Relaxed point defects in IrPd7Ca2Al2 (Pmmm)

Each is one defect in a periodic cell, named by the atoms that it adds and removes. Nearby atoms may have rearranged, and its site needn't be the most stable one. Unless it was free, the lattice is the bulk crystal's, which may come from another functional.

One interstitial B atom (Al16BCa16Ir8Pd56, net moment 2.3 μB), relaxed in r2SCAN with the lattice free:
97
Lattice="8.2681 0 0 -20.6703 8.1378 0 20.6703 0 22.9927" pbc="T T T"
Ca 4.143 0.011 1.987
Ca 8.277 0.011 1.987
Pd -2.058 2.045 1.984
Pd 2.076 2.045 1.982
Ca -8.26 4.079 1.987
Ca -4.125 4.079 1.987
Pd -10.326 6.114 1.982
Pd -6.192 6.114 1.982
Pd 6.21 0.011 4.168
Pd 10.344 0.011 4.164
Pd 0.007 2.045 4.162
Pd 4.145 2.045 4.162
Pd -6.192 4.079 4.164
Pd -2.058 4.079 4.168
Pd -8.259 6.114 4.16
Pd -4.125 6.114 4.16
Al 8.276 0.009 5.705
Al 12.412 0.009 5.705
Al 2.076 2.045 5.701
Al 6.21 2.045 5.712
Al -4.125 4.081 5.705
Al 0.008 4.081 5.705
Al -10.326 6.115 5.702
Al -6.192 6.113 5.702
Pd 10.344 0.007 7.239
Pd 14.478 0.004 7.245
Pd 4.134 2.045 7.239
Pd 8.286 2.045 7.239
Pd -2.058 4.086 7.245
Pd 2.076 4.084 7.239
Pd -8.259 6.114 7.246
Pd -4.125 6.114 7.246
Pd 6.21 2.045 9.278
Ca 12.401 0.002 9.447
Ca 16.555 0.002 9.447
Pd 10.344 2.045 9.375
Ca 0.019 4.088 9.447
Ca 4.133 4.088 9.447
Pd -6.192 6.123 9.419
Pd -2.058 6.105 9.419
B 6.21 2.045 11.477
Pd 8.43 2.045 11.477
Pd 12.258 2.045 11.477
Ir 2.076 4.105 11.477
Ir 6.21 4.094 11.477
Pd -4.125 6.114 11.477
Pd 0.009 6.114 11.477
Ir -6.192 8.134 11.477
Ir -2.058 8.123 11.477
Ca 12.401 0.002 13.508
Ca 16.555 0.002 13.508
Ca 4.133 4.088 13.508
Ca 8.287 4.088 13.508
Pd -2.058 6.105 13.536
Pd 2.076 6.123 13.536
Pd 10.344 2.045 13.58
Pd 14.478 2.045 13.677
Pd 14.478 0.004 15.71
Pd 18.612 0.007 15.716
Pd 12.402 2.045 15.716
Pd 16.554 2.045 15.716
Pd 6.21 4.086 15.71
Pd 10.344 4.084 15.716
Pd 0.009 6.114 15.709
Pd 4.143 6.114 15.709
Al 14.478 2.045 17.243
Al 16.544 0.009 17.25
Al 20.68 0.009 17.25
Al 10.344 2.045 17.254
Al 8.276 4.081 17.25
Al 12.412 4.081 17.25
Al 2.076 6.113 17.253
Al 6.21 6.115 17.253
Pd 18.612 0.011 18.79
Pd 22.746 0.011 18.787
Pd 12.413 2.045 18.793
Pd 16.543 2.045 18.793
Pd 10.344 4.079 18.79
Pd 14.478 4.079 18.787
Pd 4.143 6.114 18.795
Pd 8.277 6.114 18.795
Ca 20.679 0.011 20.968
Ca 24.813 0.011 20.968
Pd 14.478 2.045 20.971
Pd 18.612 2.045 20.973
Ca 12.411 4.079 20.968
Ca 16.545 4.079 20.968
Pd 6.21 6.114 20.973
Pd 10.344 6.114 20.973
Ir 22.746 0.011 22.974
Ir 26.88 0.011 22.974
Pd 16.545 2.045 22.974
Pd 20.679 2.045 22.974
Ir 10.344 4.079 22.974
Ir 14.478 4.079 22.974
Pd 8.277 6.114 22.974
Pd 12.411 6.114 22.974
